Relaxed structures: amorphous Al0.5Y0.5O0.91N0.39 on 4H-SiC

The learned potential PET-MAD made the insulator by melting and quenching. DFT then relaxed each cell, the stacks only partly.

A periodic stack with two interfaces, and hydrogen caps where the channel is cut (Al24C120H24N22O51Si120Y24), relaxed in r2SCAN:
385
Lattice="9.2284 5.328 0 -9.2284 5.328 0 0 0 46.4447" pbc="T T T"
Si -0.046 0.046 0.019
Si 1.493 2.694 0.028
Si -0.037 5.335 0.039
Si 6.145 5.302 -0.003
Si 4.639 2.68 0.07
Si 1.537 7.951 0.098
C -6.172 7.09 0.521
C 6.146 7.097 0.54
C -0.013 1.803 0.646
C -4.649 4.424 0.581
C 4.597 4.45 0.641
C 7.675 4.448 0.646
C -1.574 4.451 0.62
C 1.524 4.455 0.626
C -3.064 7.108 0.628
C 3.097 7.09 0.622
C 1.493 9.753 0.611
C -0.002 7.09 0.659
Si -3.077 1.777 2.479
Si -0.005 1.783 2.519
Si -4.621 4.433 2.481
Si -1.548 4.44 2.499
Si 1.535 4.443 2.52
Si 4.613 4.446 2.525
Si 7.686 4.44 2.52
Si -6.156 7.094 2.486
Si -3.069 7.101 2.51
Si -0.005 7.1 2.535
Si 3.088 7.102 2.515
Si 1.533 9.766 2.508
C -1.538 0.888 3.142
C 1.538 0.888 3.142
C -6.152 3.552 3.142
C -3.076 3.552 3.142
C 0 3.552 3.142
C 3.076 3.552 3.142
C 6.152 3.552 3.142
C -4.614 6.216 3.142
C -1.538 6.216 3.142
C 1.538 6.216 3.142
C 4.614 6.216 3.142
C 0 8.88 3.142
Si -1.538 0.888 5.036
Si 1.538 0.888 5.036
Si -6.152 3.552 5.036
Si -3.076 3.552 5.036
Si 0 3.552 5.036
Si 3.076 3.552 5.036
Si 6.152 3.552 5.036
Si -4.614 6.216 5.036
Si -1.538 6.216 5.036
Si 1.538 6.216 5.036
Si 4.614 6.216 5.036
Si 0 8.88 5.036
C -3.076 1.776 5.666
C 0 1.776 5.666
C 3.076 1.776 5.666
C -7.69 4.44 5.666
C -4.614 4.44 5.666
C -1.538 4.44 5.666
C 1.538 4.44 5.666
C 4.614 4.44 5.666
C 7.69 4.44 5.666
C -3.076 7.104 5.666
C 0 7.104 5.666
C 3.076 7.104 5.666
Si -3.076 1.776 7.554
Si 0 1.776 7.554
Si 3.076 1.776 7.554
Si -7.69 4.44 7.554
Si -4.614 4.44 7.554
Si -1.538 4.44 7.554
Si 1.538 4.44 7.554
Si 4.614 4.44 7.554
Si 7.69 4.44 7.554
Si -3.076 7.104 7.554
Si 0 7.104 7.554
Si 3.076 7.104 7.554
C 0 0 8.178
C -4.614 2.664 8.178
C -1.538 2.664 8.178
C 1.538 2.664 8.178
C 4.614 2.664 8.178
C -6.152 5.328 8.178
C -3.076 5.328 8.178
C 0 5.328 8.178
C 3.076 5.328 8.178
C 6.152 5.328 8.178
C -1.538 7.992 8.178
C 1.538 7.992 8.178
Si 0 0 10.071
Si -4.614 2.664 10.071
Si -1.538 2.664 10.071
Si 1.538 2.664 10.071
Si 4.614 2.664 10.071
Si -6.152 5.328 10.071
Si -3.076 5.328 10.071
Si 0 5.328 10.071
Si 3.076 5.328 10.071
Si 6.152 5.328 10.071
Si -1.538 7.992 10.071
Si 1.538 7.992 10.071
C -3.076 1.776 10.702
C 0 1.776 10.702
C 3.076 1.776 10.702
C -7.69 4.44 10.702
C -4.614 4.44 10.702
C -1.538 4.44 10.702
C 1.538 4.44 10.702
C 4.614 4.44 10.702
C 7.69 4.44 10.702
C -3.076 7.104 10.702
C 0 7.104 10.702
C 3.076 7.104 10.702
H -3.076 1.776 11.772
H 0 1.776 11.772
H 3.076 1.776 11.772
H -7.69 4.44 11.772
H -4.614 4.44 11.772
H -1.538 4.44 11.772
H 1.538 4.44 11.772
H 4.614 4.44 11.772
H 7.69 4.44 11.772
H -3.076 7.104 11.772
H 0 7.104 11.772
H 3.076 7.104 11.772
H -3.076 1.776 15.632
H 0 1.776 15.632
H 3.076 1.776 15.632
H -7.69 4.44 15.632
H -4.614 4.44 15.632
H -1.538 4.44 15.632
H 1.538 4.44 15.632
H 4.614 4.44 15.632
H 7.69 4.44 15.632
H -3.076 7.104 15.632
H 0 7.104 15.632
H 3.076 7.104 15.632
C -3.076 1.776 16.702
C 0 1.776 16.702
C 3.076 1.776 16.702
C -7.69 4.44 16.702
C -4.614 4.44 16.702
C -1.538 4.44 16.702
C 1.538 4.44 16.702
C 4.614 4.44 16.702
C 7.69 4.44 16.702
C -3.076 7.104 16.702
C 0 7.104 16.702
C 3.076 7.104 16.702
Si 0 0 17.333
Si -4.614 2.664 17.333
Si -1.538 2.664 17.333
Si 1.538 2.664 17.333
Si 4.614 2.664 17.333
Si -6.152 5.328 17.333
Si -3.076 5.328 17.333
Si 0 5.328 17.333
Si 3.076 5.328 17.333
Si 6.152 5.328 17.333
Si -1.538 7.992 17.333
Si 1.538 7.992 17.333
C 0 0 19.227
C -4.614 2.664 19.227
C -1.538 2.664 19.227
C 1.538 2.664 19.227
C 4.614 2.664 19.227
C -6.152 5.328 19.227
C -3.076 5.328 19.227
C 0 5.328 19.227
C 3.076 5.328 19.227
C 6.152 5.328 19.227
C -1.538 7.992 19.227
C 1.538 7.992 19.227
Si -3.076 1.776 19.85
Si 0 1.776 19.85
Si 3.076 1.776 19.85
Si -7.69 4.44 19.85
Si -4.614 4.44 19.85
Si -1.538 4.44 19.85
Si 1.538 4.44 19.85
Si 4.614 4.44 19.85
Si 7.69 4.44 19.85
Si -3.076 7.104 19.85
Si 0 7.104 19.85
Si 3.076 7.104 19.85
C -3.076 1.776 21.738
C 0 1.776 21.738
C 3.076 1.776 21.738
C -7.69 4.44 21.738
C -4.614 4.44 21.738
C -1.538 4.44 21.738
C 1.538 4.44 21.738
C 4.614 4.44 21.738
C 7.69 4.44 21.738
C -3.076 7.104 21.738
C 0 7.104 21.738
C 3.076 7.104 21.738
Si -1.538 0.888 22.369
Si 1.538 0.888 22.369
Si -6.152 3.552 22.369
Si -3.076 3.552 22.369
Si 0 3.552 22.369
Si 3.076 3.552 22.369
Si 6.152 3.552 22.369
Si -4.614 6.216 22.369
Si -1.538 6.216 22.369
Si 1.538 6.216 22.369
Si 4.614 6.216 22.369
Si 0 8.88 22.369
C -1.538 0.888 24.262
C 1.538 0.888 24.262
C -6.152 3.552 24.262
C -3.076 3.552 24.262
C 0 3.552 24.262
C 3.076 3.552 24.262
C 6.152 3.552 24.262
C -4.614 6.216 24.262
C -1.538 6.216 24.262
C 1.538 6.216 24.262
C 4.614 6.216 24.262
C 0 8.88 24.262
Si -3.076 1.78 24.896
Si 0.004 1.791 24.909
Si -4.609 4.437 24.911
Si -1.538 4.436 24.91
Si 1.545 4.437 24.922
Si 4.607 4.448 24.896
Si 7.693 4.442 24.859
Si -6.153 7.097 24.885
Si -3.07 7.103 24.87
Si 0.003 7.093 24.911
Si 3.075 7.098 24.915
Si 1.544 9.761 24.88
C 7.71 4.452 26.742
C -3.046 7.12 26.749
C -3.069 1.773 26.786
C 0.014 1.808 26.831
C -4.585 4.433 26.807
C -1.539 4.439 26.805
C 1.559 4.429 26.818
C 4.615 4.451 26.795
C -6.136 7.082 26.753
C 0.001 7.072 26.846
C 3.071 7.095 26.812
C 1.545 9.748 26.759
Si -9.198 5.343 27.289
Si 6.164 5.335 27.342
Si -4.598 7.974 27.309
Si -6.128 5.308 27.431
Si -3.057 5.364 27.413
Si -1.523 8.009 27.362
Si 1.534 7.973 27.42
Si -1.568 2.68 27.484
Si 1.605 2.663 27.476
Si 0.009 5.259 27.481
Si 3.066 5.333 27.538
Si 4.624 7.966 27.461
O -4.599 7.956 28.946
O 0.015 0.022 28.996
O 6.335 5.309 29.024
O -1.544 8.244 29.023
O -1.677 2.746 29.12
O 0.046 5.106 29.111
N -6.25 5.176 29.131
O -3.032 5.567 29.052
O 1.57 7.967 29.117
N 1.783 2.545 29.226
N 4.548 7.91 29.174
N 3.088 5.237 29.279
Al 7.808 4.561 29.68
Al 3.359 3.501 29.848
Al -7.646 6.093 29.811
Al 3.027 8.804 29.761
Y -3.517 4.031 30.489
Y 4.801 6.014 30.494
Y -3.075 7.353 30.502
Y -0.025 3.035 30.594
Y 0.977 6.281 30.656
O 4.581 3.786 31.217
O -5.752 3.599 31.441
O 7.591 4.482 31.408
O -1.175 6.559 31.412
N 0.958 0.912 31.512
O -4.034 5.826 31.795
O -1.896 3.562 31.86
N 0.645 4.534 32.118
Al -1.073 5.132 32.447
Al -0.239 10.457 32.386
O 2.458 6.557 32.599
O 5.462 6.618 32.701
Y -6.524 5.189 32.793
N 0.852 9.237 33.247
Y 5.952 4.322 33.465
Al -3.513 5.991 33.466
Al 3.97 6.623 33.633
Al 1.657 7.722 33.705
O 8.066 5.821 33.777
Y -2.019 2.571 33.895
O -3.996 7.627 33.921
N -1.949 5.273 34.025
Y 1.654 4.663 34.064
O 3.95 4.953 34.229
O -4.769 5.189 34.423
N 3.32 7.976 34.728
O -7.265 6.203 34.811
O -0.049 3.162 35.048
N 0.902 6.67 35.084
O -1.906 8.885 35.195
Y 0.096 9.879 35.327
Al -4.646 3.795 35.496
Al 1.104 2.042 35.742
Y -1.283 6.488 35.721
Y -5.129 7.096 35.731
N -3.2 2.737 35.903
Al 2.226 7.376 36.17
O 2.359 3.114 36.359
O 0.048 1.083 36.82
Al -2.468 8.928 36.905
O 1.915 8.939 36.941
N -3.306 7.288 37.032
Y -1.32 3.046 37.102
O -4.849 4.916 37.15
O 2.959 6.335 37.354
O 5.698 4.888 37.464
O -0.814 9.276 37.505
N -1.446 5.179 37.657
Al -3.217 5.708 37.942
Y 4.969 7.112 37.925
Al -6.287 4.355 38.182
Y 2.211 4.488 38.215
Al 9.156 5.32 38.254
O -2.433 2.648 38.926
O -7.581 5.397 38.901
O 0.496 3.196 38.977
Al 5.338 4.402 39.116
O 3.806 3.577 39.373
N -5.553 3.342 39.533
O -0.836 0.702 39.67
Y -0.864 4.739 39.772
O -3.402 5.445 39.763
O 5.277 5.976 39.832
O -2.716 8.71 39.88
N 1.208 5.706 40.023
Al -2.423 1.417 40.342
Y 1.109 1.649 40.326
Y 1.751 7.776 40.506
Al -4.197 3.978 40.667
Y -4.376 7.316 40.821
O -2.982 2.824 41.427
Al -1.865 9.18 41.365
O -0.089 8.781 41.578
N 2.683 2.428 41.712
Y 2.061 4.735 41.795
O 7.125 5.576 41.843
O -4.65 4.939 42.146
O -0.014 4.207 42.359
O 2.501 6.914 42.397
N -2.962 8.033 42.42
Y -2.813 1.667 43.435
Y -1.74 6.186 43.457
Y 0.478 9.204 43.712
Y 3.096 1.834 43.789
Al -4.688 4.461 43.905
Al -0.044 3.644 44.051
Al 2.996 7.018 44.087
Al -3.009 8.788 44.082
N 4.526 7.966 44.536
N -6.301 5.126 44.588
N -1.446 2.74 44.666
N -3.267 5.367 44.666
N -1.413 8.057 44.716
O -0.108 0.135 44.842
O 1.418 2.854 44.776
O 6.13 5.142 44.757
O -0.079 5.28 44.817
O 3.05 5.396 44.764
O 4.732 2.83 44.859
O 1.599 7.792 44.881
Si -6.213 5.251 46.318
Si 4.612 7.99 46.336
Si -1.539 2.687 46.364
Si -3.123 5.335 46.369
Si 3.064 5.313 46.423
Si -1.5 8.002 46.439

A periodic stack with two interfaces, and hydrogen caps where the channel is cut (Al24C120H24N22O51Si120Y24), relaxed in r2SCAN:
385
Lattice="9.2284 5.328 0 -9.2284 5.328 0 0 0 46.2709" pbc="T T T"
Si -4.537 2.668 0.015
Si 0.054 5.306 0.005
Si -0.028 10.623 0.011
Si -1.48 2.633 0.061
Si 1.568 2.637 0.138
Si 6.181 5.309 0.105
C 3.114 7.094 0.53
C -4.613 4.439 0.586
C -1.501 4.431 0.624
C 1.586 4.438 0.64
C 4.633 4.418 0.63
C -6.125 7.075 0.636
C -3.078 7.065 0.577
C 0.012 7.084 0.593
C -1.527 9.724 0.649
C 1.533 9.75 0.586
C 0.026 1.735 0.666
C -3.041 1.764 0.669
Si -3.072 1.774 2.538
Si 0.003 1.763 2.54
Si -4.618 4.445 2.498
Si -1.531 4.444 2.516
Si 1.552 4.446 2.523
Si 4.611 4.433 2.51
Si -6.14 7.095 2.512
Si -3.078 7.096 2.485
Si -0.002 7.102 2.493
Si 3.084 7.099 2.481
Si -1.533 9.754 2.523
Si 1.536 9.765 2.493
C -1.538 0.888 3.142
C 1.538 0.888 3.142
C -6.152 3.552 3.142
C -3.076 3.552 3.142
C 0 3.552 3.142
C 3.076 3.552 3.142
C 6.152 3.552 3.142
C -4.614 6.216 3.142
C -1.538 6.216 3.142
C 1.538 6.216 3.142
C 4.614 6.216 3.142
C 0 8.88 3.142
Si -1.538 0.888 5.036
Si 1.538 0.888 5.036
Si -6.152 3.552 5.036
Si -3.076 3.552 5.036
Si 0 3.552 5.036
Si 3.076 3.552 5.036
Si 6.152 3.552 5.036
Si -4.614 6.216 5.036
Si -1.538 6.216 5.036
Si 1.538 6.216 5.036
Si 4.614 6.216 5.036
Si 0 8.88 5.036
C -3.076 1.776 5.666
C 0 1.776 5.666
C 3.076 1.776 5.666
C -7.69 4.44 5.666
C -4.614 4.44 5.666
C -1.538 4.44 5.666
C 1.538 4.44 5.666
C 4.614 4.44 5.666
C 7.69 4.44 5.666
C -3.076 7.104 5.666
C 0 7.104 5.666
C 3.076 7.104 5.666
Si -3.076 1.776 7.554
Si 0 1.776 7.554
Si 3.076 1.776 7.554
Si -7.69 4.44 7.554
Si -4.614 4.44 7.554
Si -1.538 4.44 7.554
Si 1.538 4.44 7.554
Si 4.614 4.44 7.554
Si 7.69 4.44 7.554
Si -3.076 7.104 7.554
Si 0 7.104 7.554
Si 3.076 7.104 7.554
C 0 0 8.178
C -4.614 2.664 8.178
C -1.538 2.664 8.178
C 1.538 2.664 8.178
C 4.614 2.664 8.178
C -6.152 5.328 8.178
C -3.076 5.328 8.178
C 0 5.328 8.178
C 3.076 5.328 8.178
C 6.152 5.328 8.178
C -1.538 7.992 8.178
C 1.538 7.992 8.178
Si 0 0 10.071
Si -4.614 2.664 10.071
Si -1.538 2.664 10.071
Si 1.538 2.664 10.071
Si 4.614 2.664 10.071
Si -6.152 5.328 10.071
Si -3.076 5.328 10.071
Si 0 5.328 10.071
Si 3.076 5.328 10.071
Si 6.152 5.328 10.071
Si -1.538 7.992 10.071
Si 1.538 7.992 10.071
C -3.076 1.776 10.702
C 0 1.776 10.702
C 3.076 1.776 10.702
C -7.69 4.44 10.702
C -4.614 4.44 10.702
C -1.538 4.44 10.702
C 1.538 4.44 10.702
C 4.614 4.44 10.702
C 7.69 4.44 10.702
C -3.076 7.104 10.702
C 0 7.104 10.702
C 3.076 7.104 10.702
H -3.076 1.776 11.772
H 0 1.776 11.772
H 3.076 1.776 11.772
H -7.69 4.44 11.772
H -4.614 4.44 11.772
H -1.538 4.44 11.772
H 1.538 4.44 11.772
H 4.614 4.44 11.772
H 7.69 4.44 11.772
H -3.076 7.104 11.772
H 0 7.104 11.772
H 3.076 7.104 11.772
H -3.076 1.776 15.632
H 0 1.776 15.632
H 3.076 1.776 15.632
H -7.69 4.44 15.632
H -4.614 4.44 15.632
H -1.538 4.44 15.632
H 1.538 4.44 15.632
H 4.614 4.44 15.632
H 7.69 4.44 15.632
H -3.076 7.104 15.632
H 0 7.104 15.632
H 3.076 7.104 15.632
C -3.076 1.776 16.702
C 0 1.776 16.702
C 3.076 1.776 16.702
C -7.69 4.44 16.702
C -4.614 4.44 16.702
C -1.538 4.44 16.702
C 1.538 4.44 16.702
C 4.614 4.44 16.702
C 7.69 4.44 16.702
C -3.076 7.104 16.702
C 0 7.104 16.702
C 3.076 7.104 16.702
Si 0 0 17.333
Si -4.614 2.664 17.333
Si -1.538 2.664 17.333
Si 1.538 2.664 17.333
Si 4.614 2.664 17.333
Si -6.152 5.328 17.333
Si -3.076 5.328 17.333
Si 0 5.328 17.333
Si 3.076 5.328 17.333
Si 6.152 5.328 17.333
Si -1.538 7.992 17.333
Si 1.538 7.992 17.333
C 0 0 19.227
C -4.614 2.664 19.227
C -1.538 2.664 19.227
C 1.538 2.664 19.227
C 4.614 2.664 19.227
C -6.152 5.328 19.227
C -3.076 5.328 19.227
C 0 5.328 19.227
C 3.076 5.328 19.227
C 6.152 5.328 19.227
C -1.538 7.992 19.227
C 1.538 7.992 19.227
Si -3.076 1.776 19.85
Si 0 1.776 19.85
Si 3.076 1.776 19.85
Si -7.69 4.44 19.85
Si -4.614 4.44 19.85
Si -1.538 4.44 19.85
Si 1.538 4.44 19.85
Si 4.614 4.44 19.85
Si 7.69 4.44 19.85
Si -3.076 7.104 19.85
Si 0 7.104 19.85
Si 3.076 7.104 19.85
C -3.076 1.776 21.738
C 0 1.776 21.738
C 3.076 1.776 21.738
C -7.69 4.44 21.738
C -4.614 4.44 21.738
C -1.538 4.44 21.738
C 1.538 4.44 21.738
C 4.614 4.44 21.738
C 7.69 4.44 21.738
C -3.076 7.104 21.738
C 0 7.104 21.738
C 3.076 7.104 21.738
Si -1.538 0.888 22.369
Si 1.538 0.888 22.369
Si -6.152 3.552 22.369
Si -3.076 3.552 22.369
Si 0 3.552 22.369
Si 3.076 3.552 22.369
Si 6.152 3.552 22.369
Si -4.614 6.216 22.369
Si -1.538 6.216 22.369
Si 1.538 6.216 22.369
Si 4.614 6.216 22.369
Si 0 8.88 22.369
C -1.538 0.888 24.262
C 1.538 0.888 24.262
C -6.152 3.552 24.262
C -3.076 3.552 24.262
C 0 3.552 24.262
C 3.076 3.552 24.262
C 6.152 3.552 24.262
C -4.614 6.216 24.262
C -1.538 6.216 24.262
C 1.538 6.216 24.262
C 4.614 6.216 24.262
C 0 8.88 24.262
Si -3.068 1.787 24.882
Si -0.004 1.778 24.904
Si -4.613 4.442 24.896
Si -1.549 4.442 24.928
Si 1.532 4.437 24.884
Si 4.611 4.443 24.86
Si 7.693 4.442 24.889
Si -6.154 7.102 24.887
Si -3.074 7.106 24.905
Si -0.006 7.114 24.926
Si 3.066 7.102 24.877
Si 1.531 9.763 24.901
C 4.586 4.466 26.729
C -3.071 1.815 26.762
C -0.01 1.787 26.811
C 3.066 1.781 26.791
C -4.634 4.443 26.794
C 1.516 4.438 26.769
C -1.574 4.456 26.838
C 7.678 4.473 26.758
C -3.093 7.129 26.794
C -0.024 7.137 26.837
C 3.05 7.102 26.767
C 1.522 9.771 26.803
Si 3.046 5.329 27.319
Si 6.122 5.365 27.327
Si 4.6 7.983 27.332
Si -0.017 0.011 27.444
Si 1.515 2.666 27.402
Si 4.605 2.707 27.351
Si -6.17 5.325 27.374
Si -0.027 5.339 27.437
Si -1.53 2.684 27.476
Si -3.123 5.364 27.513
Si 1.534 7.992 27.485
Si -1.585 8.053 27.475
O 6.124 5.403 28.943
O 4.51 2.869 29.016
O 0.038 5.32 29.033
O 3.042 5.293 29.047
O 4.526 7.832 28.978
O -1.46 2.605 29.134
O 1.621 2.697 29.072
O -6.265 5.257 29.073
N -3.335 5.511 29.202
N 1.714 7.998 29.25
N -1.74 8.207 29.205
N -0.003 10.598 29.191
Al 3.01 3.57 29.734
Al 7.516 4.707 29.769
Al -7.695 4.451 29.908
Al 3.224 6.969 29.866
Al -3.109 7.184 30.016
Al -4.862 5.328 30.201
Y -0.042 6.805 30.481
Y -3.141 2.626 30.563
Y -0.013 1.699 30.779
O -4.657 6.852 31.117
N 7.181 5.779 31.331
N -4.821 4.063 31.448
O -7.734 5.45 31.407
O 2.773 3.552 31.452
N 4.201 6.462 31.473
O -2.029 7.102 31.481
Al 5.541 5.223 31.856
O 0.274 5.141 31.957
N 1.807 7.672 32.078
Al 3.76 2.412 32.425
Al 3.607 8.084 32.449
O -2.267 3.605 32.522
Y 2.272 5.471 32.68
N 5.195 3.668 32.918
Al -3.816 4.54 32.942
Al -2.649 7.687 32.999
Al -7.739 5.747 33.161
O 0.023 1.496 33.318
Al 0.72 8.03 33.499
Y -1.028 5.321 33.634
N -3.237 6.106 33.805
N -6.407 6.906 33.824
O -1.088 8.14 33.76
N -4.569 3.169 33.986
O 1.089 9.64 34.158
Y -2.291 2.193 34.299
O 0.853 6.452 34.359
Al 4.831 4.413 34.634
O 3.441 5.486 34.562
O 6.378 5.353 34.937
O -0.925 3.707 35.079
Y 0.949 2.511 35.164
Y -0.852 9.827 35.341
Y -4.691 6.598 35.426
Al -4.796 3.224 35.766
N 4.614 3.389 36.145
Y 2.024 6.306 36.188
O -0.1 1.013 36.253
O -3.472 2.239 36.486
O 2.875 8.244 36.502
O 1.485 4.101 36.603
O -4.474 4.752 36.692
Al 3.087 3.539 37.309
Y 5.652 5.392 37.255
O -0.054 7.018 37.317
O -1.553 9.651 37.456
O 3.502 5.29 37.774
Y -6.47 4.767 37.852
Y -0.331 4.838 37.923
N 2.727 1.863 38.144
Al -0.528 8.399 38.326
Y -0.255 0.882 38.499
Y -3.422 3.431 38.466
N 0.853 9.503 38.844
O -1.234 2.866 38.982
O 5.578 6.62 39.143
O -2.323 5.259 39.2
O -5.543 3.572 39.391
N 0.76 5.004 39.656
Y 3.42 6.552 39.695
O -1.615 8.07 39.8
O 8.002 5.539 40.335
Al -2.494 6.588 40.309
Y 3.153 2.324 40.379
O 3.413 4.521 40.663
Y 1.683 9.169 40.828
Y -0.825 4.057 40.944
O -4.066 6.97 40.999
Al -1.587 9.337 41.086
Al 1.772 5.019 41.165
Y 6.318 6.548 41.29
O -7.085 5.913 41.403
O 4.391 7.164 41.622
N 1.727 6.89 41.654
O -1.615 6.102 41.814
O -2.428 3.151 42.231
N 1.142 3.637 42.228
O -0.239 9.165 42.26
N 6.322 4.367 42.381
Y -0.001 7.013 43.132
Y -3.377 6.863 43.201
Y 1.386 1.048 43.361
Y 3.257 7.218 43.365
Al 4.915 4.368 43.787
Al -1.544 9.661 43.772
Al -2.778 3.425 43.905
Al 1.587 4.214 43.89
N 3.206 5.17 44.38
N 4.597 2.714 44.473
N -1.596 7.961 44.477
O -4.295 2.731 44.617
O -2.992 5.101 44.568
O 0.271 5.251 44.617
O 9.02 5.31 44.603
O -6.331 5.39 44.56
O 1.531 7.94 44.575
O -1.478 2.645 44.716
O 6.224 5.237 44.721
O 1.53 2.696 44.775
Si -6.175 5.326 46.186
Si 3.141 5.291 46.183
Si -1.549 7.945 46.185
Si -4.619 7.97 46.173
Si 1.537 7.982 46.214
Si -3.05 5.289 46.262
